Relaxed surfaces of HfTa2C3 (P-3m1)

Miller indices refer to the conventional cell with roughly a = 3.2 Å, c = 7.8 Å. A slab's termination, or an adsorbate's site, needn't be the most stable one. Unless it was free, the lattice is the bulk crystal's, which may come from another functional.

A (10-12) slab (15 C, 5 Hf and 10 Ta atoms), relaxed in r2SCAN:
30
Lattice="3.1949 0 0 0 9.5768 0 0 0 24.1035" pbc="T T F"
C 1.597 1.601 7.5
C 1.597 4.719 7.497
C 1.597 8.043 7.516
Hf 0 6.4 7.57
Ta 0 0.032 7.711
Ta 0 3.162 7.671
C 0 3.154 9.739
Ta 1.597 1.541 9.814
Hf 1.597 4.828 9.844
C 0 6.442 9.789
Ta 1.597 8.017 9.818
C 0 9.575 9.787
C 1.597 1.54 12.031
Ta 0 9.537 11.977
Hf 0 3.182 12.052
C 1.597 4.823 12.073
Ta 0 6.404 12.127
C 1.597 7.97 12.052
Hf 1.597 1.535 14.259
Ta 1.597 4.822 14.289
C 0 6.365 14.317
Ta 1.597 7.923 14.285
C 0 9.498 14.314
C 0 3.209 14.364
Ta 0 3.202 16.432
Ta 0 6.331 16.393
Hf 0 9.54 16.534
C 1.597 1.644 16.607
C 1.597 4.762 16.604
C 1.597 7.897 16.588
